Relaxed crystal structures

Ho3FeO6 (R-3), relaxed in r2SCAN:
{"group": "R-3", "cell": {"a": 9.323, "c": 10.658}, "sites": [["Ho", "18f", 0.0428, 0.2675, 0.2021], ["Fe", "3a", 0, 0, 0], ["Fe", "3b", 0, 0, 0.5], ["O", "18f", 0.0283, 0.1854, 0.8839], ["O", "18f", 0.0276, 0.2051, 0.4026]]}
